Relaxed structures from a DFT study of the reaction BCl3(g) → BCl2* + Cl* (dissociative adsorption; BCl2 goes to the Ge atom and Cl to the Si atom) at neighbouring atoms of two dimers in one row (bare Si and bare Ge) on otherwise H-covered Si(001)-2×1

They can include metastable forms and reference structures, such as a clean host or a free molecule. Learned potentials proposed many of the starting structures, and made any amorphous part.

A slab (GeH46Si111), relaxed in r2SCAN+rVV10 with the first 64 atoms held:
158
Lattice="15.3748 0 0 0 15.3748 0 0 0 27.5" pbc="T T F"
H 1.922 0.789 6
H 5.766 0.789 6
H 9.609 0.789 6
H 13.453 0.789 6
H 1.922 3.055 6
H 5.766 3.055 6
H 9.609 3.055 6
H 13.453 3.055 6
H 1.922 4.633 6
H 5.766 4.633 6
H 9.609 4.633 6
H 13.453 4.633 6
H 1.922 6.899 6
H 5.766 6.899 6
H 9.609 6.899 6
H 13.453 6.899 6
H 1.922 8.476 6
H 5.766 8.476 6
H 9.609 8.476 6
H 13.453 8.476 6
H 1.922 10.742 6
H 5.766 10.742 6
H 9.609 10.742 6
H 13.453 10.742 6
H 1.922 12.32 6
H 5.766 12.32 6
H 9.609 12.32 6
H 13.453 12.32 6
H 1.922 14.586 6
H 5.766 14.586 6
H 9.609 14.586 6
H 13.453 14.586 6
Si 1.922 1.922 6.968
Si 5.766 1.922 6.968
Si 9.609 1.922 6.968
Si 13.453 1.922 6.968
Si 1.922 5.766 6.968
Si 5.766 5.766 6.968
Si 9.609 5.766 6.968
Si 13.453 5.766 6.968
Si 1.922 9.609 6.968
Si 5.766 9.609 6.968
Si 9.609 9.609 6.968
Si 13.453 9.609 6.968
Si 1.922 13.453 6.968
Si 5.766 13.453 6.968
Si 9.609 13.453 6.968
Si 13.453 13.453 6.968
Si 0 1.922 8.327
Si 3.844 1.922 8.327
Si 7.687 1.922 8.327
Si 11.531 1.922 8.327
Si 0 5.766 8.327
Si 3.844 5.766 8.327
Si 7.687 5.766 8.327
Si 11.531 5.766 8.327
Si 0 9.609 8.327
Si 3.844 9.609 8.327
Si 7.687 9.609 8.327
Si 11.531 9.609 8.327
Si 0 13.453 8.327
Si 3.844 13.453 8.327
Si 7.687 13.453 8.327
Si 11.531 13.453 8.327
Si 3.876 0.001 9.682
Si 7.656 0 9.684
Si 11.567 0 9.682
Si 15.343 0.001 9.682
Si 3.875 3.843 9.682
Si 7.655 3.844 9.683
Si 11.568 3.843 9.68
Si 15.343 3.843 9.682
Si 3.875 7.687 9.683
Si 7.656 7.689 9.687
Si 11.559 7.689 9.688
Si 15.341 7.687 9.683
Si 3.876 11.531 9.684
Si 7.656 11.53 9.687
Si 11.56 11.53 9.688
Si 15.341 11.531 9.683
Si 1.922 0 10.957
Si 9.613 0 10.957
Si 1.922 3.843 10.957
Si 9.613 3.842 10.951
Si 1.92 7.687 10.957
Si 9.605 7.694 10.973
Si 1.921 11.531 10.957
Si 9.606 11.528 10.971
Si 5.764 0.003 11.122
Si 13.456 0.002 11.122
Si 5.764 3.842 11.121
Si 13.455 3.843 11.123
Si 5.763 7.685 11.123
Si 13.453 7.686 11.124
Si 5.765 11.531 11.127
Si 13.453 11.532 11.126
Si 1.922 1.922 12.273
Si 9.612 1.923 12.269
Si 1.921 5.765 12.273
Si 9.612 5.763 12.272
Si 1.919 9.609 12.272
Si 9.612 9.613 12.311
Si 1.922 13.453 12.273
Si 9.614 13.452 12.278
Si 5.765 1.923 12.525
Si 13.454 1.922 12.525
Si 5.758 5.763 12.521
Si 13.455 5.762 12.524
Si 5.751 9.606 12.524
Si 13.457 9.608 12.525
Si 5.76 13.457 12.523
Si 13.456 13.457 12.523
Si 0.109 1.922 13.766
Si 3.735 1.922 13.767
Si 7.798 1.928 13.76
Si 11.422 1.923 13.764
Si 7.787 5.746 13.755
Si 0.109 5.765 13.766
Si 3.732 5.765 13.767
Si 11.426 5.761 13.763
Si 0.109 9.609 13.767
Si 3.727 9.608 13.768
Si 7.76 9.591 13.787
Si 11.443 9.609 13.783
Si 0.109 13.454 13.766
Si 3.733 13.454 13.767
Si 7.788 13.48 13.755
Si 11.431 13.458 13.767
Si 8.424 7.667 14.919
Si 0.718 0 14.986
Si 3.126 0.001 14.987
Si 8.404 0.013 14.981
Si 10.812 0.003 14.985
Si 0.717 3.843 14.986
Si 3.125 3.843 14.987
Si 8.406 3.839 14.986
Si 10.814 3.843 14.985
Si 0.716 7.686 14.986
Si 3.124 7.686 14.988
Si 10.82 7.682 14.982
Si 0.716 11.532 14.986
Si 3.125 11.532 14.986
Ge 8.405 11.541 15.017
Si 10.863 11.537 14.995
H 0.182 0 16.38
H 3.662 0.001 16.38
H 7.865 0.011 16.373
H 11.346 0.007 16.38
H 0.181 3.843 16.38
H 3.661 3.844 16.38
H 7.867 3.841 16.378
H 11.349 3.843 16.379
H 0.179 7.686 16.38
H 3.66 7.687 16.381
H 11.333 7.667 16.383
H 0.18 11.532 16.379
H 3.66 11.531 16.38
H 11.407 11.548 16.384

A slab (BCl3GeH46Si111), relaxed in r2SCAN+rVV10 with the first 64 atoms held:
162
Lattice="15.3748 0 0 0 15.3748 0 0 0 27.5" pbc="T T F"
H 1.922 0.789 6
H 5.766 0.789 6
H 9.609 0.789 6
H 13.453 0.789 6
H 1.922 3.055 6
H 5.766 3.055 6
H 9.609 3.055 6
H 13.453 3.055 6
H 1.922 4.633 6
H 5.766 4.633 6
H 9.609 4.633 6
H 13.453 4.633 6
H 1.922 6.899 6
H 5.766 6.899 6
H 9.609 6.899 6
H 13.453 6.899 6
H 1.922 8.476 6
H 5.766 8.476 6
H 9.609 8.476 6
H 13.453 8.476 6
H 1.922 10.742 6
H 5.766 10.742 6
H 9.609 10.742 6
H 13.453 10.742 6
H 1.922 12.32 6
H 5.766 12.32 6
H 9.609 12.32 6
H 13.453 12.32 6
H 1.922 14.586 6
H 5.766 14.586 6
H 9.609 14.586 6
H 13.453 14.586 6
Si 1.922 1.922 6.968
Si 5.766 1.922 6.968
Si 9.609 1.922 6.968
Si 13.453 1.922 6.968
Si 1.922 5.766 6.968
Si 5.766 5.766 6.968
Si 9.609 5.766 6.968
Si 13.453 5.766 6.968
Si 1.922 9.609 6.968
Si 5.766 9.609 6.968
Si 9.609 9.609 6.968
Si 13.453 9.609 6.968
Si 1.922 13.453 6.968
Si 5.766 13.453 6.968
Si 9.609 13.453 6.968
Si 13.453 13.453 6.968
Si 0 1.922 8.327
Si 3.844 1.922 8.327
Si 7.687 1.922 8.327
Si 11.531 1.922 8.327
Si 0 5.766 8.327
Si 3.844 5.766 8.327
Si 7.687 5.766 8.327
Si 11.531 5.766 8.327
Si 0 9.609 8.327
Si 3.844 9.609 8.327
Si 7.687 9.609 8.327
Si 11.531 9.609 8.327
Si 0 13.453 8.327
Si 3.844 13.453 8.327
Si 7.687 13.453 8.327
Si 11.531 13.453 8.327
Si 3.874 0.001 9.682
Si 7.655 0 9.686
Si 11.566 0 9.683
Si 15.344 0.001 9.683
Si 3.878 3.844 9.685
Si 7.653 3.844 9.685
Si 11.565 3.843 9.681
Si 15.344 3.843 9.682
Si 3.874 7.686 9.683
Si 7.654 7.688 9.687
Si 11.563 7.687 9.684
Si 15.344 7.687 9.683
Si 3.876 11.531 9.686
Si 7.652 11.531 9.686
Si 11.561 11.532 9.684
Si 15.344 11.531 9.683
Si 1.922 -0.001 10.96
Si 9.613 0.001 10.958
Si 1.923 3.842 10.958
Si 9.61 3.842 10.955
Si 1.922 7.687 10.961
Si 9.609 7.688 10.963
Si 1.923 11.53 10.96
Si 9.605 11.531 10.961
Si 5.762 0.004 11.123
Si 13.456 0.003 11.122
Si 5.766 3.848 11.132
Si 13.454 3.838 11.119
Si 5.761 7.685 11.126
Si 13.454 7.684 11.12
Si 5.764 11.529 11.132
Si 13.453 11.535 11.12
Si 1.923 1.921 12.275
Si 9.612 1.923 12.274
Si 1.923 5.763 12.274
Si 9.616 5.762 12.273
Si 1.923 9.609 12.278
Si 9.608 9.612 12.282
Si 1.923 13.452 12.276
Si 9.614 13.455 12.276
Si 5.764 1.923 12.53
Si 13.454 1.922 12.527
Si 5.764 5.771 12.54
Si 13.454 5.757 12.516
Si 5.747 9.601 12.532
Si 13.457 9.61 12.512
Si 5.752 13.458 12.523
Si 13.459 13.458 12.522
Si 7.784 13.505 13.749
Si 0.109 1.921 13.767
Si 3.733 1.921 13.771
Si 7.799 1.929 13.763
Si 11.423 1.922 13.769
Si 0.103 5.758 13.757
Si 3.728 5.766 13.778
Si 7.807 5.761 13.77
Si 11.431 5.755 13.761
Si 0.102 9.613 13.759
Si 3.724 9.604 13.788
Si 7.778 9.567 13.764
Si 11.438 9.605 13.76
Si 0.11 13.453 13.768
Si 3.73 13.451 13.776
Si 11.434 13.461 13.766
Si 0.716 0 14.988
Si 3.124 0 14.992
Si 8.408 0.019 14.997
Si 10.816 0.003 14.992
Si 0.714 3.843 14.987
Si 3.122 3.842 14.992
Si 8.407 3.84 14.992
Si 10.816 3.842 14.993
Si 0.686 7.684 14.972
Si 3.085 7.681 14.994
Si 8.44 7.684 15.001
Si 10.843 7.68 14.977
Si 0.713 11.53 14.988
Si 3.123 11.531 15
Ge 8.432 11.54 14.955
Si 10.883 11.531 14.988
H 0.177 0 16.38
H 3.659 0.002 16.385
H 7.862 0.009 16.385
H 11.355 0.002 16.384
H 0.173 3.845 16.378
H 3.656 3.841 16.386
H 7.86 3.822 16.38
H 11.355 3.846 16.385
H 0.147 7.683 16.364
H 3.552 7.665 16.407
H 11.381 7.685 16.369
H 0.169 11.529 16.378
H 3.654 11.534 16.394
H 11.375 11.533 16.395
B 7.723 7.521 16.866
Cl 7.672 11.583 17.013
Cl 6.18 8.201 17.312
Cl 8.62 6.598 18.052

A slab (BCl3GeH46Si111), relaxed in r2SCAN+rVV10 with the first 64 atoms held:
162
Lattice="15.3748 0 0 0 15.3748 0 0 0 27.5" pbc="T T F"
H 1.922 0.789 6
H 5.766 0.789 6
H 9.609 0.789 6
H 13.453 0.789 6
H 1.922 3.055 6
H 5.766 3.055 6
H 9.609 3.055 6
H 13.453 3.055 6
H 1.922 4.633 6
H 5.766 4.633 6
H 9.609 4.633 6
H 13.453 4.633 6
H 1.922 6.899 6
H 5.766 6.899 6
H 9.609 6.899 6
H 13.453 6.899 6
H 1.922 8.476 6
H 5.766 8.476 6
H 9.609 8.476 6
H 13.453 8.476 6
H 1.922 10.742 6
H 5.766 10.742 6
H 9.609 10.742 6
H 13.453 10.742 6
H 1.922 12.32 6
H 5.766 12.32 6
H 9.609 12.32 6
H 13.453 12.32 6
H 1.922 14.586 6
H 5.766 14.586 6
H 9.609 14.586 6
H 13.453 14.586 6
Si 1.922 1.922 6.968
Si 5.766 1.922 6.968
Si 9.609 1.922 6.968
Si 13.453 1.922 6.968
Si 1.922 5.766 6.968
Si 5.766 5.766 6.968
Si 9.609 5.766 6.968
Si 13.453 5.766 6.968
Si 1.922 9.609 6.968
Si 5.766 9.609 6.968
Si 9.609 9.609 6.968
Si 13.453 9.609 6.968
Si 1.922 13.453 6.968
Si 5.766 13.453 6.968
Si 9.609 13.453 6.968
Si 13.453 13.453 6.968
Si 0 1.922 8.327
Si 3.844 1.922 8.327
Si 7.687 1.922 8.327
Si 11.531 1.922 8.327
Si 0 5.766 8.327
Si 3.844 5.766 8.327
Si 7.687 5.766 8.327
Si 11.531 5.766 8.327
Si 0 9.609 8.327
Si 3.844 9.609 8.327
Si 7.687 9.609 8.327
Si 11.531 9.609 8.327
Si 0 13.453 8.327
Si 3.844 13.453 8.327
Si 7.687 13.453 8.327
Si 11.531 13.453 8.327
Si 3.878 0 9.685
Si 7.654 -0.001 9.686
Si 11.565 0.001 9.682
Si 15.344 0.001 9.682
Si 3.875 3.843 9.683
Si 7.654 3.844 9.684
Si 11.565 3.844 9.683
Si 15.343 3.844 9.684
Si 3.876 7.687 9.684
Si 7.653 7.688 9.686
Si 11.564 7.687 9.682
Si 15.344 7.687 9.683
Si 3.875 11.531 9.685
Si 7.653 11.531 9.686
Si 11.56 11.53 9.686
Si 15.342 11.531 9.684
Si 1.923 0.002 10.957
Si 9.611 0.001 10.957
Si 1.922 3.845 10.959
Si 9.61 3.843 10.956
Si 1.923 7.689 10.96
Si 9.61 7.688 10.956
Si 1.921 11.531 10.96
Si 9.605 11.529 10.964
Si 13.454 0.006 11.119
Si 5.763 3.842 11.124
Si 13.455 3.843 11.124
Si 5.763 7.688 11.128
Si 13.454 7.684 11.119
Si 5.763 11.531 11.129
Si 13.452 11.533 11.124
Si 5.766 15.372 11.131
Si 1.923 1.922 12.274
Si 9.611 1.922 12.274
Si 1.924 5.767 12.276
Si 9.616 5.766 12.27
Si 1.922 9.61 12.278
Si 9.608 9.604 12.282
Si 1.921 13.455 12.273
Si 9.615 13.455 12.275
Si 5.765 1.922 12.529
Si 13.453 1.923 12.527
Si 5.758 5.764 12.525
Si 13.459 5.764 12.524
Si 5.752 9.61 12.533
Si 13.455 9.605 12.516
Si 5.763 13.449 12.537
Si 13.453 13.462 12.517
Si 0.109 1.923 13.767
Si 3.733 1.923 13.77
Si 7.798 1.926 13.765
Si 11.423 1.923 13.769
Si 7.793 5.746 13.754
Si 0.111 5.766 13.768
Si 3.733 5.768 13.774
Si 11.43 5.762 13.763
Si 0.103 9.605 13.761
Si 3.727 9.614 13.784
Si 7.783 9.593 13.767
Si 11.433 9.608 13.763
Si 0.103 13.46 13.759
Si 3.728 13.453 13.775
Si 7.804 13.468 13.764
Si 11.431 13.464 13.764
Si 0.714 0.001 14.987
Si 3.123 0.002 14.991
Si 8.404 0.01 14.991
Si 10.813 0.003 14.993
Si 0.717 3.844 14.988
Si 3.126 3.844 14.99
Si 8.409 3.841 14.991
Si 10.817 3.846 14.988
Si 0.715 7.688 14.989
Si 3.124 7.688 14.998
Si 8.419 7.666 14.954
Si 10.829 7.685 14.98
Si 0.689 11.534 14.973
Si 3.09 11.537 14.99
Ge 8.422 11.516 15.044
Si 10.866 11.536 14.983
H 0.175 -0.001 16.379
H 3.658 0.001 16.385
H 7.86 0.018 16.381
H 11.35 0.001 16.386
H 0.179 3.844 16.38
H 3.66 3.843 16.384
H 7.867 3.848 16.38
H 11.354 3.848 16.38
H 0.172 7.688 16.379
H 3.657 7.687 16.393
H 11.326 7.68 16.387
H 0.152 11.535 16.366
H 11.415 11.533 16.37
H 3.567 11.555 16.401
Cl 7.694 7.629 16.909
B 7.695 11.677 16.951
Cl 6.171 10.964 17.405
Cl 8.585 12.609 18.132
